Relaxed structures from a DFT study of these cases:
- MoO2Cl2 adsorbed on a full inhibitor layer of aniline (bound by aniline → C6H6N* + H*; 1.4 per nm²) on dried amorphous SiO2, with strained, exposed Si and 1.4 free OH per nm²
- the reaction MoO2Cl2 → MoO2Cl2* (in which the surface's O-Si bond parts) at a full inhibitor layer of aniline (bound by aniline → C6H6N* + H*; 1.4 per nm²) on dried amorphous SiO2, with strained, exposed Si and 1.4 free OH per nm²
- the reaction [C6H5N]H* + MoO2Cl2 → [C6H5N]MoO2Cl* + HCl at a full inhibitor layer of aniline (bound by aniline → C6H6N* + H*; 1.4 per nm²) on dried amorphous SiO2, with strained, exposed Si and 1.4 free OH per nm²
- MoO2Cl2 adsorbed on a full inhibitor layer of aniline (bound by aniline → C6H6N* + H*; 1.4 per nm²), less one molecule per cell, on dried amorphous SiO2, with strained, exposed Si and 1.4 free OH per nm²
- the reaction MoO2Cl2 → MoO2Cl2* (in which the surface's O-Si bond parts) at a full inhibitor layer of aniline (bound by aniline → C6H6N* + H*; 1.4 per nm²), less one molecule per cell, on dried amorphous SiO2, with strained, exposed Si and 1.4 free OH per nm²
- the reaction [C6H5N]H* + MoO2Cl2 → [C6H5N]MoO2Cl* + HCl at a full inhibitor layer of aniline (bound by aniline → C6H6N* + H*; 1.4 per nm²), less one molecule per cell, on dried amorphous SiO2, with strained, exposed Si and 1.4 free OH per nm²

They can include metastable forms and reference structures, such as a clean host or a free molecule. Learned potentials proposed many of the starting structures, and made any amorphous part.

A slab (C12H22N2O58Si29), relaxed in r2SCAN+rVV10 with the first 34 atoms held:
123
Lattice="12.0481 0 0 -0.1842 12.0409 0 0 0 27.5" pbc="T T F"
H 6.495 8.504 6
H 1.397 2.37 6.221
H 5.891 4.253 6.189
H 11.44 11.547 6.235
O 0.269 11.591 6.618
O 0.771 2.226 6.933
O 8.161 3.645 7.092
H 10.633 4.226 7.212
Si 6.606 3.958 7.436
Si 6.571 8.685 7.449
Si 0.771 0.764 7.654
O 7.192 10.182 7.743
H 2.94 4.14 7.884
Si 9.444 3.98 8.027
O 5.941 2.668 8.148
O 7.549 7.546 8.092
O 5.076 8.57 8.086
O 2.237 0.405 8.21
O 6.488 5.182 8.481
O 9.145 0.083 8.704
O 11.695 0.874 8.784
O 9.067 5.368 8.81
O 3.884 10.753 8.875
O 9.703 2.679 8.951
Si 7.654 6.183 8.968
Si 7.948 10.878 9
Si 3.326 0.06 9.347
Si 10.2 1.178 9.301
Si 4.285 9.267 9.312
O 8.806 9.659 9.647
O 2.968 8.441 9.835
O 6.863 11.426 10.101
O 5.329 9.28 10.562
O 2.308 11.819 10.685
Si 3.025 4.293 9.325
O 3.026 5.888 9.45
O 4.468 1.164 9.659
Si 5.361 2.511 9.658
O 4.392 3.747 9.994
O 1.819 3.565 10.13
O 7.329 6.378 10.55
Si 2.851 7.015 10.564
O 6.546 2.607 10.768
O 10.363 1.1 10.905
O 1.4 6.757 11.247
Si 9.187 9.494 11.223
O 11.763 3.262 11.554
O 4.133 7.025 11.571
O 9.038 7.95 11.608
O 10.637 10.072 11.572
O 9.057 3.194 11.714
Si 1.333 3.295 11.653
Si 7.091 11.492 11.712
Si 7.636 2.433 11.946
Si 10.463 2.38 11.9
Si 7.709 7.09 11.948
Si 4.978 8.384 11.914
O 7.98 0.859 12.037
Si 2.005 0.261 12.141
O 8.117 10.326 12.106
O 1.984 1.902 12.216
O 0.319 11.808 12.39
O 6.428 7.961 12.481
O 1.752 4.558 12.608
Si 1.183 6.093 12.719
O 5.833 11.392 12.733
O 4.024 9.229 12.899
Si 11.388 10.632 12.888
O 8.094 6.149 13.208
O 2.75 11.559 13.239
O 11.73 6.026 13.343
O 10.665 1.909 13.428
O 7.135 2.823 13.434
O 0.15 9.362 13.466
O 1.919 7.199 13.665
H 4.016 3.951 13.861
H 6.232 4.991 13.869
Si 3.349 10.236 13.974
O 10.386 11.357 13.964
Si 1.103 8.425 14.39
Si 5.869 11.427 14.384
Si 10.248 0.815 14.538
H 0.985 1.751 14.481
O 8.797 8.417 14.503
H 8.068 9.06 14.535
C 4.294 4.593 14.689
C 5.552 5.183 14.684
Si 8.472 6.837 14.652
Si 7.335 1.977 14.817
O 6.111 0.915 14.903
O 8.661 1.008 14.851
O 2.262 9.447 14.889
O 4.531 10.744 14.944
Si 11.443 6.232 14.96
O 7.128 10.564 14.96
H 3.373 1.647 15.094
H 7.922 11.101 15.076
O 9.855 6.189 15.191
O 0.108 7.643 15.416
C 1.277 1.422 15.471
H 2.416 4.374 15.719
C 3.398 4.826 15.722
C 5.947 6.013 15.739
C 2.62 1.378 15.825
O 0.09 5.062 15.836
N 7.221 6.589 15.79
H 11.714 4.2 15.867
N 10.983 1.128 16.042
H 6.844 3.752 16.047
O 7.415 2.971 16.074
C 0.292 1.079 16.398
H 7.365 7.099 16.652
H 10.356 1.11 16.834
C 3.78 5.665 16.763
C 5.038 6.249 16.779
C 3.001 1.01 17.108
H 4.049 0.981 17.376
H 3.089 5.867 17.573
H 5.325 6.901 17.598
C 0.676 0.716 17.692
C 2.019 0.689 18.039
H 11.965 0.448 18.419
H 2.299 0.404 19.046

A slab (C12Cl2H22MoN2O60Si29), relaxed in r2SCAN+rVV10 with the first 34 atoms held:
128
Lattice="12.0481 0 0 -0.1842 12.0409 0 0 0 27.5" pbc="T T F"
H 6.495 8.504 6
H 1.397 2.37 6.221
H 5.891 4.253 6.189
H 11.44 11.547 6.235
O 0.269 11.591 6.618
O 0.771 2.226 6.933
O 8.161 3.645 7.092
H 10.633 4.226 7.212
Si 6.606 3.958 7.436
Si 6.571 8.685 7.449
Si 0.771 0.764 7.654
O 7.192 10.182 7.743
H 2.94 4.14 7.884
Si 9.444 3.98 8.027
O 5.941 2.668 8.148
O 7.549 7.546 8.092
O 5.076 8.57 8.086
O 2.237 0.405 8.21
O 6.488 5.182 8.481
O 9.145 0.083 8.704
O 11.695 0.874 8.784
O 9.067 5.368 8.81
O 3.884 10.753 8.875
O 9.703 2.679 8.951
Si 7.654 6.183 8.968
Si 7.948 10.878 9
Si 3.326 0.06 9.347
Si 10.2 1.178 9.301
Si 4.285 9.267 9.312
O 8.806 9.659 9.647
O 2.968 8.441 9.835
O 6.863 11.426 10.101
O 5.329 9.28 10.562
O 2.308 11.819 10.685
Si 3.018 4.294 9.321
O 3.046 5.892 9.434
O 4.473 1.16 9.659
Si 5.361 2.512 9.663
O 4.378 3.739 9.992
O 1.797 3.592 10.126
O 7.34 6.394 10.555
Si 2.855 7.011 10.55
O 6.532 2.628 10.787
O 10.346 1.108 10.905
O 1.393 6.751 11.211
Si 9.18 9.501 11.224
O 10.631 10.09 11.543
O 11.755 3.267 11.57
O 4.126 7.025 11.572
O 9.039 3.196 11.735
Si 1.326 3.308 11.653
O 9.023 7.967 11.669
Si 7.08 11.492 11.714
Si 10.449 2.383 11.909
Si 4.959 8.393 11.914
Si 7.611 2.448 11.981
Si 7.687 7.098 11.966
Si 2.001 0.283 12.127
O 7.935 0.869 12.052
O 8.121 10.338 12.107
O 1.994 1.918 12.192
O 0.308 11.84 12.355
O 6.406 7.967 12.498
O 1.769 4.571 12.6
Si 1.185 6.098 12.685
O 5.815 11.336 12.718
O 3.982 9.238 12.878
Si 11.384 10.661 12.853
O 8.044 6.141 13.237
O 2.725 11.588 13.247
O 11.735 6.02 13.318
O 10.65 1.893 13.424
O 0.153 9.379 13.396
O 7.121 2.833 13.48
O 1.9 7.22 13.629
Si 3.322 10.252 13.959
O 10.405 11.353 13.958
Si 1.089 8.456 14.342
H 0.987 1.222 14.404
Si 5.848 11.384 14.368
Si 10.226 0.803 14.54
H 7.923 8.969 14.527
O 8.662 8.334 14.642
H 5.717 4.825 14.743
Si 8.503 6.718 14.689
O 8.636 0.965 14.817
Si 7.306 1.918 14.831
O 6.078 0.868 14.868
H 3.25 2.057 14.926
Si 11.534 6.225 14.943
O 2.229 9.471 14.871
O 7.087 10.476 14.901
O 4.495 10.735 14.937
H 3.257 5.063 15.033
O 9.936 6.14 15.185
C 1.198 1.647 15.374
C 5.303 5.582 15.399
O 0.08 7.694 15.366
H 7.747 10.889 15.476
C 3.932 5.721 15.565
C 2.467 2.124 15.673
O 0.293 5.157 15.82
N 10.947 1.217 16.025
H 0.031 4.24 15.963
N 7.573 6.193 16.037
H 9.367 9.296 16.045
O 7.237 2.824 16.146
C 6.166 6.399 16.131
C 0.169 1.708 16.318
C 3.424 6.679 16.437
H 8.085 3.094 16.543
H 2.354 6.753 16.588
H 10.306 1.288 16.803
C 2.735 2.676 16.921
C 5.661 7.387 16.975
Cl 9.477 10.198 16.988
O 9.454 4.013 17.072
C 4.288 7.525 17.122
H 3.725 3.047 17.154
Mo 8.692 5.499 17.483
H 6.349 8.028 17.515
C 0.438 2.282 17.567
H 3.894 8.289 17.781
C 1.711 2.754 17.858
H 11.694 2.353 18.304
Cl 10.196 6.964 18.325
O 7.575 5.181 18.687
H 1.9 3.194 18.829

A slab (C12ClH21MoN2O60Si29), relaxed in r2SCAN+rVV10 with the first 34 atoms held:
126
Lattice="12.0481 0 0 -0.1842 12.0409 0 0 0 27.5" pbc="T T F"
H 6.495 8.504 6
H 1.397 2.37 6.221
H 5.891 4.253 6.189
H 11.44 11.547 6.235
O 0.269 11.591 6.618
O 0.771 2.226 6.933
O 8.161 3.645 7.092
H 10.633 4.226 7.212
Si 6.606 3.958 7.436
Si 6.571 8.685 7.449
Si 0.771 0.764 7.654
O 7.192 10.182 7.743
H 2.94 4.14 7.884
Si 9.444 3.98 8.027
O 5.941 2.668 8.148
O 7.549 7.546 8.092
O 5.076 8.57 8.086
O 2.237 0.405 8.21
O 6.488 5.182 8.481
O 9.145 0.083 8.704
O 11.695 0.874 8.784
O 9.067 5.368 8.81
O 3.884 10.753 8.875
O 9.703 2.679 8.951
Si 7.654 6.183 8.968
Si 7.948 10.878 9
Si 3.326 0.06 9.347
Si 10.2 1.178 9.301
Si 4.285 9.267 9.312
O 8.806 9.659 9.647
O 2.968 8.441 9.835
O 6.863 11.426 10.101
O 5.329 9.28 10.562
O 2.308 11.819 10.685
Si 3.019 4.292 9.322
O 3.037 5.889 9.434
O 4.472 1.162 9.661
Si 5.362 2.514 9.663
O 4.383 3.744 9.992
O 1.806 3.582 10.132
Si 2.851 7.011 10.549
O 7.333 6.39 10.551
O 6.535 2.63 10.788
O 10.351 1.104 10.905
O 1.39 6.754 11.213
Si 9.174 9.494 11.226
O 10.626 10.079 11.548
O 11.759 3.266 11.565
O 4.123 7.02 11.569
O 9.051 3.194 11.736
Si 1.33 3.303 11.658
O 9.02 7.958 11.656
Si 7.081 11.496 11.711
Si 10.459 2.378 11.908
Si 4.962 8.384 11.909
O 7.944 0.871 12.043
Si 7.62 2.45 11.976
Si 7.687 7.086 11.964
Si 2.003 0.28 12.131
O 8.118 10.34 12.11
O 1.989 1.914 12.206
O 0.312 11.828 12.358
O 6.404 7.954 12.493
O 1.762 4.571 12.603
Si 1.181 6.099 12.686
O 5.818 11.357 12.721
O 3.99 9.235 12.873
Si 11.393 10.642 12.851
O 8.043 6.107 13.216
O 2.732 11.582 13.249
O 11.727 6.036 13.311
O 10.669 1.885 13.425
O 0.178 9.37 13.386
O 7.143 2.834 13.479
O 1.91 7.208 13.633
Si 3.333 10.243 13.958
O 10.42 11.334 13.971
Si 1.102 8.446 14.344
Si 5.853 11.395 14.372
Si 10.244 0.79 14.53
H 5.764 4.822 14.601
O 8.604 8.326 14.572
H 7.876 8.971 14.644
H 1.091 0.593 14.708
Si 8.475 6.73 14.663
O 8.644 0.929 14.786
Si 7.325 1.916 14.825
O 6.08 0.885 14.866
H 3.297 4.901 14.893
Si 11.507 6.242 14.933
O 2.243 9.463 14.874
O 4.512 10.724 14.937
O 7.098 10.519 14.957
H 7.917 11.026 15.032
H 3.357 1.431 15.206
O 9.911 6.156 15.175
C 5.309 5.508 15.304
O 0.085 7.695 15.364
C 1.252 1.255 15.549
C 3.933 5.557 15.475
C 2.527 1.717 15.842
O 0.254 5.155 15.804
N 10.923 1.161 16.048
H -0.065 4.274 16.03
N 7.538 6.186 16.01
O 7.303 2.808 16.149
C 6.125 6.319 16.097
C 0.165 1.605 16.353
C 3.369 6.42 16.41
H 8.147 3.13 16.515
H 2.296 6.423 16.556
H 10.248 1.412 16.757
C 2.747 2.527 16.95
C 5.562 7.213 17.007
O 9.475 4.084 17.1
H 3.743 2.887 17.176
C 4.184 7.262 17.157
C 0.389 2.416 17.472
Mo 8.681 5.572 17.462
H 6.209 7.851 17.598
C 1.672 2.867 17.763
H 3.747 7.952 17.868
H 11.602 2.691 18.107
Cl 10.117 7.135 18.259
H 1.826 3.498 18.629
O 7.561 5.267 18.667

A slab (C6Cl2H15MoNO60Si29), relaxed in r2SCAN+rVV10 with the first 34 atoms held:
114
Lattice="12.0481 0 0 -0.1842 12.0409 0 0 0 27.5" pbc="T T F"
H 6.495 8.504 6
H 1.397 2.37 6.221
H 5.891 4.253 6.189
H 11.44 11.547 6.235
O 0.269 11.591 6.618
O 0.771 2.226 6.933
O 8.161 3.645 7.092
H 10.633 4.226 7.212
Si 6.606 3.958 7.436
Si 6.571 8.685 7.449
Si 0.771 0.764 7.654
O 7.192 10.182 7.743
H 2.94 4.14 7.884
Si 9.444 3.98 8.027
O 5.941 2.668 8.148
O 7.549 7.546 8.092
O 5.076 8.57 8.086
O 2.237 0.405 8.21
O 6.488 5.182 8.481
O 9.145 0.083 8.704
O 11.695 0.874 8.784
O 9.067 5.368 8.81
O 3.884 10.753 8.875
O 9.703 2.679 8.951
Si 7.654 6.183 8.968
Si 7.948 10.878 9
Si 3.326 0.06 9.347
Si 10.2 1.178 9.301
Si 4.285 9.267 9.312
O 8.806 9.659 9.647
O 2.968 8.441 9.835
O 6.863 11.426 10.101
O 5.329 9.28 10.562
O 2.308 11.819 10.685
Si 2.938 4.258 9.361
O 2.962 5.858 9.489
O 4.483 1.148 9.655
Si 5.346 2.515 9.651
O 4.321 3.705 10.002
O 1.725 3.568 10.228
O 7.383 6.376 10.565
Si 2.862 7.017 10.581
O 6.57 2.647 10.713
O 10.311 1.029 10.896
Si 9.295 9.528 11.187
O 1.434 6.79 11.323
O 4.182 7.015 11.547
O 10.784 10.036 11.501
O 9.111 7.988 11.585
Si 7.133 11.514 11.683
O 9.084 3.139 11.803
Si 1.316 3.235 11.782
O 11.763 3.005 11.915
Si 7.791 7.13 11.933
Si 5.033 8.37 11.899
Si 7.587 2.52 11.964
O 8.244 10.413 12.038
O 7.877 0.924 12.129
Si 10.385 2.156 12.069
Si 2.089 0.242 12.195
O 2.107 1.888 12.281
O 6.498 7.986 12.455
O 0.392 11.826 12.532
O 1.709 4.562 12.683
O 5.863 11.332 12.655
Si 1.223 6.131 12.795
O 4.104 9.191 12.915
Si 11.421 10.608 12.893
O 6.952 3.064 13.347
O 8.201 6.273 13.256
O 2.918 11.575 13.273
O 10.288 1.406 13.482
O 11.783 6.145 13.457
O 0.314 9.406 13.462
O 2.021 7.218 13.726
H 6.145 5.47 13.843
H 3.897 4.519 13.939
O 10.218 11.072 13.873
Si 3.604 10.273 13.997
H 8.412 9.377 14.311
Si 6.128 11.608 14.264
Si 9.361 0.303 14.387
Si 1.278 8.515 14.412
O 8.987 8.609 14.429
O 7.745 11.328 14.508
Si 8.59 7.062 14.638
O 5.981 1.078 14.715
C 5.516 5.678 14.695
Si 7.069 2.297 14.802
C 4.247 5.127 14.764
O 2.475 9.511 14.918
O 4.914 10.698 14.895
O 8.504 1.622 15.046
Si 11.525 6.431 15.064
O 9.929 6.43 15.294
O 0.258 7.815 15.485
C 6.012 6.448 15.762
N 7.3 6.946 15.778
H 6.134 4.005 15.871
H 2.431 4.93 15.908
C 3.429 5.344 15.868
O 10.192 0.123 15.995
O 6.771 3.296 16.025
H 11.737 4.43 16.036
O 0.134 5.283 15.996
Cl 1.331 0.135 16.35
O 11.41 2.614 16.417
H 7.502 7.438 16.639
Mo 11.409 1.01 16.876
C 3.9 6.137 16.912
C 5.171 6.68 16.866
H 5.538 7.285 17.689
H 3.268 6.33 17.771
Cl 11.072 0.852 19.072

A slab (C6Cl2H15MoNO60Si29), relaxed in r2SCAN+rVV10 with the first 34 atoms held:
114
Lattice="12.0481 0 0 -0.1842 12.0409 0 0 0 27.5" pbc="T T F"
H 6.495 8.504 6
H 1.397 2.37 6.221
H 5.891 4.253 6.189
H 11.44 11.547 6.235
O 0.269 11.591 6.618
O 0.771 2.226 6.933
O 8.161 3.645 7.092
H 10.633 4.226 7.212
Si 6.606 3.958 7.436
Si 6.571 8.685 7.449
Si 0.771 0.764 7.654
O 7.192 10.182 7.743
H 2.94 4.14 7.884
Si 9.444 3.98 8.027
O 5.941 2.668 8.148
O 7.549 7.546 8.092
O 5.076 8.57 8.086
O 2.237 0.405 8.21
O 6.488 5.182 8.481
O 9.145 0.083 8.704
O 11.695 0.874 8.784
O 9.067 5.368 8.81
O 3.884 10.753 8.875
O 9.703 2.679 8.951
Si 7.654 6.183 8.968
Si 7.948 10.878 9
Si 3.326 0.06 9.347
Si 10.2 1.178 9.301
Si 4.285 9.267 9.312
O 8.806 9.659 9.647
O 2.968 8.441 9.835
O 6.863 11.426 10.101
O 5.329 9.28 10.562
O 2.308 11.819 10.685
Si 2.944 4.259 9.358
O 2.978 5.86 9.474
O 4.486 1.147 9.658
Si 5.351 2.515 9.654
O 4.322 3.702 10.002
O 1.725 3.581 10.227
O 7.42 6.399 10.567
Si 2.854 7.014 10.566
O 6.58 2.66 10.711
O 10.318 1.027 10.891
Si 9.276 9.536 11.197
O 1.413 6.782 11.279
O 10.772 10.046 11.482
O 4.154 7.018 11.555
O 9.083 8.025 11.715
Si 7.124 11.534 11.684
O 9.101 3.138 11.826
Si 1.321 3.247 11.782
O 11.769 3.007 11.921
Si 5.011 8.373 11.897
Si 7.595 2.533 11.968
Si 7.761 7.121 11.973
O 8.235 10.434 12.04
O 7.889 0.938 12.113
Si 10.398 2.146 12.067
Si 2.089 0.254 12.191
O 2.109 1.898 12.275
O 6.459 7.967 12.45
O 0.386 11.839 12.527
O 1.706 4.579 12.68
O 5.861 11.374 12.667
Si 1.213 6.146 12.759
O 4.092 9.221 12.898
Si 11.426 10.61 12.87
O 8.122 6.221 13.281
O 2.916 11.602 13.274
O 6.958 3.069 13.351
O 11.773 6.177 13.415
O 0.333 9.408 13.409
O 10.333 1.338 13.452
O 2.018 7.239 13.677
O 10.211 10.997 13.884
Si 3.614 10.3 13.99
H 5.606 5.298 14.318
Si 6.14 11.624 14.281
Si 9.366 0.282 14.363
Si 1.301 8.54 14.376
H 8.387 9.201 14.37
O 7.758 11.351 14.497
O 6.011 1.09 14.771
Si 7.097 2.308 14.808
H 3.19 5.284 14.776
Si 8.416 6.883 14.751
O 8.035 8.443 14.85
O 2.48 9.536 14.902
O 4.914 10.723 14.894
O 8.551 1.638 14.995
Si 11.524 6.498 15.013
C 5.217 5.757 15.22
O 9.94 6.62 15.22
C 3.86 5.749 15.485
O 0.277 7.862 15.454
H 11.828 4.447 15.868
O 10.233 0.138 15.971
O 6.767 3.3 16.02
H 7.143 4.198 15.979
O 0.109 5.347 15.955
N 7.496 6.098 15.994
O 11.462 2.625 16.128
C 6.102 6.266 16.174
Cl 1.368 0.145 16.307
C 3.357 6.291 16.665
Mo 11.463 1.083 16.758
H 7.98 6.219 16.877
H 2.292 6.27 16.859
C 5.603 6.824 17.353
C 4.238 6.843 17.59
H 6.295 7.236 18.081
H 3.86 7.281 18.507
Cl 11.111 1.164 18.951

A slab (C6Cl2H15MoNO60Si29), relaxed in r2SCAN+rVV10 with the first 34 atoms held:
114
Lattice="12.0481 0 0 -0.1842 12.0409 0 0 0 27.5" pbc="T T F"
H 6.495 8.504 6
H 1.397 2.37 6.221
H 5.891 4.253 6.189
H 11.44 11.547 6.235
O 0.269 11.591 6.618
O 0.771 2.226 6.933
O 8.161 3.645 7.092
H 10.633 4.226 7.212
Si 6.606 3.958 7.436
Si 6.571 8.685 7.449
Si 0.771 0.764 7.654
O 7.192 10.182 7.743
H 2.94 4.14 7.884
Si 9.444 3.98 8.027
O 5.941 2.668 8.148
O 7.549 7.546 8.092
O 5.076 8.57 8.086
O 2.237 0.405 8.21
O 6.488 5.182 8.481
O 9.145 0.083 8.704
O 11.695 0.874 8.784
O 9.067 5.368 8.81
O 3.884 10.753 8.875
O 9.703 2.679 8.951
Si 7.654 6.183 8.968
Si 7.948 10.878 9
Si 3.326 0.06 9.347
Si 10.2 1.178 9.301
Si 4.285 9.267 9.312
O 8.806 9.659 9.647
O 2.968 8.441 9.835
O 6.863 11.426 10.101
O 5.329 9.28 10.562
O 2.308 11.819 10.685
Si 2.941 4.267 9.363
O 2.983 5.866 9.485
Si 5.342 2.512 9.643
O 4.485 1.145 9.653
O 4.32 3.7 10.003
O 1.72 3.602 10.238
O 7.433 6.398 10.571
Si 2.861 7.021 10.581
O 6.593 2.636 10.673
O 10.333 1.026 10.908
Si 9.285 9.524 11.189
O 1.432 6.792 11.314
O 10.792 10.035 11.42
O 4.163 7.029 11.566
O 9.095 8.021 11.718
Si 7.14 11.531 11.679
O 9.106 3.14 11.787
Si 1.339 3.267 11.801
Si 7.603 2.522 11.921
O 11.779 3.016 11.937
Si 5.017 8.385 11.904
Si 10.408 2.174 12.048
Si 7.769 7.118 11.987
O 8.245 10.428 12.036
O 7.919 0.934 12.106
Si 2.098 0.274 12.187
O 2.126 1.913 12.261
O 6.471 7.985 12.439
O 0.381 11.871 12.488
O 1.722 4.588 12.701
O 5.874 11.389 12.66
Si 1.243 6.159 12.8
Si 11.467 10.601 12.794
O 4.106 9.242 12.903
O 6.943 3.077 13.279
O 8.115 6.243 13.306
O 0.386 9.417 13.327
O 2.927 11.623 13.26
O 10.289 1.447 13.54
O 11.807 6.195 13.452
O 2.055 7.248 13.718
O 10.215 11.005 13.76
Si 3.613 10.325 13.991
Si 6.127 11.634 14.272
Si 9.399 0.146 14.396
Si 1.317 8.577 14.366
H 8.182 9.15 14.413
O 9.78 4.138 14.482
O 7.75 11.364 14.501
O 6.015 1.106 14.746
Si 7.004 2.383 14.755
H 5.275 6.215 14.755
Si 8.388 6.886 14.8
O 7.845 8.402 14.914
O 2.48 9.577 14.896
O 4.917 10.745 14.891
O 8.512 1.697 15
Si 11.523 6.58 15.034
O 9.951 6.821 15.195
O 11.946 2.763 15.261
Mo 10.257 2.802 15.381
O 0.269 7.961 15.435
H 0.305 4.586 15.716
C 5.203 6.435 15.816
H 3.089 6.725 15.77
O 6.671 3.41 15.911
H 7.027 4.333 15.856
O 0.059 5.462 16.036
N 7.594 5.992 16.054
Cl 10.389 0.196 16.273
C 3.973 6.722 16.392
C 6.341 6.381 16.616
H 8.263 5.803 16.795
Cl 9.783 3.386 17.507
C 3.864 6.962 17.756
C 6.237 6.624 17.983
H 2.897 7.175 18.194
C 5.004 6.916 18.548
H 7.127 6.58 18.603
H 4.936 7.1 19.614

A slab (C6Cl2H15MoNO60Si29), relaxed in r2SCAN+rVV10 with the first 34 atoms held:
114
Lattice="12.0481 0 0 -0.1842 12.0409 0 0 0 27.5" pbc="T T F"
H 6.495 8.504 6
H 1.397 2.37 6.221
H 5.891 4.253 6.189
H 11.44 11.547 6.235
O 0.269 11.591 6.618
O 0.771 2.226 6.933
O 8.161 3.645 7.092
H 10.633 4.226 7.212
Si 6.606 3.958 7.436
Si 6.571 8.685 7.449
Si 0.771 0.764 7.654
O 7.192 10.182 7.743
H 2.94 4.14 7.884
Si 9.444 3.98 8.027
O 5.941 2.668 8.148
O 7.549 7.546 8.092
O 5.076 8.57 8.086
O 2.237 0.405 8.21
O 6.488 5.182 8.481
O 9.145 0.083 8.704
O 11.695 0.874 8.784
O 9.067 5.368 8.81
O 3.884 10.753 8.875
O 9.703 2.679 8.951
Si 7.654 6.183 8.968
Si 7.948 10.878 9
Si 3.326 0.06 9.347
Si 10.2 1.178 9.301
Si 4.285 9.267 9.312
O 8.806 9.659 9.647
O 2.968 8.441 9.835
O 6.863 11.426 10.101
O 5.329 9.28 10.562
O 2.308 11.819 10.685
Si 2.937 4.257 9.36
O 2.962 5.857 9.488
Si 5.345 2.516 9.649
O 4.484 1.148 9.654
O 4.319 3.705 10.002
O 1.724 3.564 10.224
O 7.377 6.372 10.565
Si 2.86 7.017 10.579
O 6.572 2.654 10.704
O 10.307 1.03 10.896
Si 9.291 9.528 11.19
O 1.429 6.786 11.316
O 4.178 7.018 11.547
O 10.777 10.022 11.531
O 9.101 7.987 11.579
Si 7.136 11.521 11.683
O 9.079 3.146 11.804
Si 1.314 3.229 11.778
O 11.758 3.011 11.905
Si 7.783 7.128 11.931
Si 5.029 8.373 11.901
Si 7.581 2.528 11.959
O 8.252 10.425 12.042
O 7.87 0.934 12.122
Si 10.381 2.162 12.063
Si 2.086 0.234 12.198
O 2.096 1.88 12.279
O 6.495 7.988 12.454
O 0.391 11.798 12.509
O 1.71 4.557 12.677
O 5.873 11.328 12.663
Si 1.225 6.124 12.787
O 4.104 9.191 12.922
Si 11.418 10.603 12.916
O 6.931 3.076 13.334
O 8.199 6.279 13.255
O 2.915 11.568 13.274
O 10.29 1.412 13.474
O 11.786 6.131 13.455
O 0.292 9.398 13.516
O 2.024 7.215 13.713
H 6.159 5.438 13.845
H 3.929 4.451 13.938
O 10.25 11.089 13.933
Si 3.603 10.273 14.007
H 8.434 9.395 14.307
Si 6.134 11.614 14.269
Si 9.37 0.338 14.408
Si 1.284 8.496 14.426
O 9.003 8.622 14.422
O 7.758 11.35 14.519
Si 8.576 7.082 14.632
O 5.977 1.084 14.712
C 4.251 5.1 14.744
C 5.512 5.671 14.676
Si 7.052 2.315 14.793
O 2.476 9.501 14.929
O 4.919 10.7 14.898
O 8.498 1.662 15.022
Si 11.508 6.401 15.058
O 0.82 0.599 15.349
O 9.912 6.436 15.289
O 0.287 7.752 15.503
C 5.977 6.488 15.721
N 7.265 7.001 15.746
C 3.409 5.341 15.825
H 6.118 4.027 15.857
H 2.422 4.9 15.87
O 10.167 0.251 16.037
O 6.747 3.311 16.015
O 0.044 5.191 15.979
H 11.502 4.439 16.075
Mo 11.825 0.289 16.602
H 7.436 7.537 16.587
C 3.846 6.188 16.84
C 5.109 6.753 16.794
H 5.447 7.4 17.598
Cl 0.14 10.398 17.552
H 3.196 6.403 17.68
Cl -0.003 1.94 18.085
